Relaxed structures from a DFT study of a Ti vacancy in a stack of monoclinic HfO2(001) between Ti3AlC(001) electrodes

They can include metastable forms and reference structures, such as a clean host or a free molecule. Learned potentials proposed many of the starting structures, and made any amorphous part.

A periodic cell (Al24C16Hf60O120Ti55, net moment 3.4 μB), relaxed in r2SCAN:
275
Lattice="11.465 0 0 0.1213 11.555 0 -0.1703 -0.0264 27.0617" pbc="T T T"
Al 5.253 0.048 0.019
Al 10.997 0.034 0.048
Ti 5.608 3.132 0.007
Al 8.378 8.83 0.026
Ti 2.575 6.087 0.052
Al 8.278 3.102 0.218
Al 5.408 5.799 0.228
Al 2.539 8.805 0.193
Ti 1.065 1.59 1.835
Ti 6.86 10.222 1.829
Ti 3.891 1.598 1.872
Ti 9.731 7.309 1.95
C 2.456 0.134 1.968
C 8.194 0.106 2.03
Ti 6.741 1.531 2.01
Ti 9.659 1.533 2.028
C 11.097 3.001 2.036
Ti 1.111 4.449 1.975
Ti 6.897 7.371 1.985
C 5.414 8.762 1.995
C 11.176 8.768 2.023
Ti 4.03 10.248 2.013
Ti 9.705 10.189 1.973
C 5.36 3.014 2.097
Ti 9.715 4.475 2.145
C 2.528 5.886 2.126
C 8.276 5.894 2.088
Ti 1.116 10.254 2.062
Ti 3.917 4.446 2.161
Ti 6.819 4.463 2.228
Ti 1.112 7.303 2.167
Ti 3.992 7.3 2.214
Ti 8.116 0.031 4.103
Al 5.321 0.111 4.123
Al 11.059 0.116 4.085
Ti 2.51 0.227 4.072
Al 2.475 3.008 4.111
Ti 11.167 2.989 4.121
Al 11.156 5.873 4.147
Ti 11.079 8.717 4.121
Al 2.585 8.847 4.092
Ti 5.514 8.848 4.107
Al 8.287 8.769 4.129
Ti 5.275 2.917 4.186
Al 8.23 2.979 4.159
Al 5.46 5.923 4.168
Ti 8.326 5.982 4.218
Ti 1.133 10.229 6.043
Ti 9.662 1.532 6.15
Ti 3.871 4.523 6.122
Ti 1.177 7.264 6.115
Ti 3.924 7.297 6.093
C 2.471 0.123 6.171
C 8.193 0.098 6.179
Ti 1.068 1.58 6.246
C 11.114 3.013 6.218
Ti 6.826 4.45 6.199
Ti 9.712 4.468 6.199
C 5.396 8.744 6.184
C 11.202 8.736 6.234
Ti 9.712 10.16 6.179
Ti 4.046 10.269 6.214
Ti 6.705 1.497 6.285
C 5.34 3.041 6.288
Ti 1.113 4.482 6.335
Ti 6.896 7.37 6.323
Ti 3.865 1.613 6.39
C 8.272 5.903 6.392
Ti 9.766 7.302 6.413
Ti 6.857 10.205 6.358
Al 2.537 8.833 8.004
Al 11.032 0.044 8.073
Al 8.289 2.922 8.06
Al 5.309 5.88 8.104
Al 5.287 0.084 8.329
Ti 8.27 0.159 8.28
Ti 11.211 2.834 8.322
Al 2.546 3.156 8.311
Ti 5.301 3.22 8.342
Al 11.133 5.871 8.275
Ti 5.35 8.615 8.257
Ti 2.384 11.545 8.277
Al 8.39 8.925 8.387
Ti 11.309 8.959 8.353
Ti 2.482 6.093 8.489
Ti 8.298 5.497 8.553
C 1.078 4.496 8.723
O 3.659 3.235 9.886
O 10.226 5.836 9.942
O 2.454 0.777 10.005
O 8.061 0.977 10.129
O 5.739 8.301 10.123
O 0.117 2.272 10.348
O 11.257 8.591 10.282
O 5.27 11.49 10.286
O 7.548 4.848 10.501
O 2.582 6.755 10.502
Hf 11.062 4.138 10.877
Hf 6.393 6.459 10.869
Hf 1.804 8.552 10.88
Hf 4.057 1.568 11.011
Hf 7.793 2.879 11.1
Hf 8.82 10.968 11.088
Hf 0.845 0.621 11.248
Hf 3.198 4.95 11.197
Hf 10.14 7.337 11.368
Hf 5.433 9.791 11.382
O 5.846 2.503 11.497
O 8.119 7.267 11.618
O 10.397 0.065 11.749
O 3.491 9.425 11.675
O 1.269 4.646 11.783
O 9.645 3.141 12.115
O 5.093 5.379 12.069
O 7.358 10.058 12.235
O 2.752 0.765 12.43
O 0.579 7.612 12.416
O 3.554 3.167 12.535
O 1.244 10.177 12.483
O 8.112 0.927 12.64
O 10.446 5.586 12.565
O 5.842 7.861 12.634
O 9.715 8.731 12.922
O 7.401 3.863 13.046
O 0.491 1.65 13.053
O 2.888 6.055 13.145
O 5.111 10.842 13.172
Hf 5.43 3.549 13.427
Hf 9.973 1.238 13.511
Hf 7.723 8.195 13.491
Hf 3.084 10.466 13.529
Hf 0.89 5.834 13.566
Hf 9.115 4.548 13.857
Hf 4.546 6.855 13.917
Hf 0.014 9.175 13.899
Hf 6.908 11.518 13.937
Hf 2.245 2.229 13.972
O 5.82 1.741 14.251
O 8.241 6.391 14.259
O 3.587 8.631 14.291
O 10.584 11.01 14.34
O 1.313 4.008 14.352
O 10.017 2.883 14.833
O 5.473 5.161 14.819
O 7.803 9.812 14.869
O 3.115 0.519 14.97
O 0.925 7.477 14.954
O 8.483 0.81 15.191
O 3.909 3.117 15.167
O 10.833 5.426 15.178
O 6.283 7.743 15.195
O 1.667 10.04 15.17
O 8.088 4.263 15.7
O 10.367 8.827 15.682
O 1.158 1.907 15.779
O 3.585 6.579 15.816
O 5.923 11.223 15.806
Hf 4.793 1.431 16.135
Hf 0.246 3.739 16.138
Hf 7.164 6.058 16.117
Hf 9.492 10.669 16.125
Hf 2.589 8.347 16.155
Hf 8.545 2.453 16.52
Hf 3.988 4.73 16.547
Hf 1.648 0.105 16.587
Hf 10.897 7.055 16.556
Hf 6.33 9.371 16.558
O 6.536 2.177 16.89
O 1.981 4.474 16.914
O 4.321 9.117 16.906
O 8.887 6.717 16.96
O 11.228 11.317 16.956
O 10.425 2.707 17.471
O 5.886 5.035 17.499
O 1.326 7.324 17.546
O 8.227 9.645 17.52
O 3.551 0.399 17.553
O 8.831 0.561 17.777
O 4.264 2.856 17.773
O 11.183 5.182 17.807
O 6.623 7.494 17.806
O 2.064 9.786 17.835
O 8.171 3.505 18.346
O 1.274 1.11 18.412
O 3.633 5.689 18.444
O 10.522 8.118 18.366
O 5.96 10.343 18.424
Hf 10.721 0.831 18.745
Hf 6.168 3.16 18.73
Hf 1.619 5.451 18.773
Hf 8.512 7.785 18.78
Hf 3.961 10.077 18.789
Hf 3.018 1.817 19.187
Hf 9.89 4.184 19.162
Hf 5.361 6.474 19.19
Hf 0.784 8.758 19.209
Hf 7.699 11.088 19.176
O 6.642 1.347 19.529
O 2.014 3.584 19.512
O 4.357 8.236 19.545
O 11.367 10.59 19.62
O 9.064 6.035 19.677
O 10.774 2.502 20.043
O 1.681 7.082 20.146
O 3.909 0.138 20.154
O 6.284 4.78 20.161
O 8.59 9.409 20.158
O 9.263 0.409 20.369
O 4.699 2.742 20.35
O 7.029 7.357 20.417
O 0.148 5.029 20.455
O 2.471 9.644 20.544
O 8.796 3.853 20.952
O 11.155 8.416 21.019
O 6.656 10.809 21.011
O 1.972 1.483 21.077
O 4.374 6.179 21.064
Hf 5.542 1.014 21.34
Hf 1.011 3.307 21.344
Hf 7.927 5.661 21.442
Hf 3.409 7.945 21.443
Hf 10.299 10.289 21.404
Hf 9.244 2.05 21.721
Hf 4.861 4.329 21.797
Hf 0.241 6.642 21.832
Hf 7.109 8.999 21.833
Hf 2.477 11.228 21.926
O 2.809 3.949 22.122
O 7.288 1.644 22.227
O 5.097 8.741 22.213
O 0.519 10.9 22.381
O 11.137 2.285 22.517
O 9.734 5.964 22.51
O 2.112 6.864 22.683
O 4.249 0.039 22.788
O 6.685 4.644 22.836
O 9.072 9.226 22.768
O 9.564 0.23 22.943
O 5.038 2.459 22.898
O 7.428 7.198 22.974
O 0.547 4.729 23.139
O 2.849 9.345 23.305
O 8.864 3.147 23.579
O 11.327 7.757 23.625
O 4.435 5.315 23.67
O 6.785 10.08 23.677
O 1.942 0.722 23.865
Hf 2.489 4.877 23.936
Hf -0.064 0.846 23.971
Hf 6.976 2.544 24.092
Hf 9.31 7.381 24.057
Hf 4.805 9.797 24.118
Hf 3.774 1.595 24.326
Hf 10.317 4.293 24.288
Hf 6.132 6.181 24.438
Hf 8.652 10.673 24.379
Hf 1.618 8.146 24.514
O 5.331 7.985 24.878
O 7.619 0.815 24.96
O 2.653 3.208 25.034
O 8.16 5.991 25.034
O 11.135 2.593 25.065
O 2.237 6.389 25.19
O 5.353 2.375 25.317
O 10.571 11.231 25.311
O 9.036 8.857 25.422
O 4.283 11.463 25.421
Ti 5.159 8.498 26.907
Ti 2.517 11.442 26.937
Ti 7.892 0.374 26.988
Ti 10.877 3.03 26.966
Al 2.406 3.063 26.975
Ti 7.978 5.692 26.993
Al 10.889 5.815 26.969
Ti 11.036 8.712 26.989
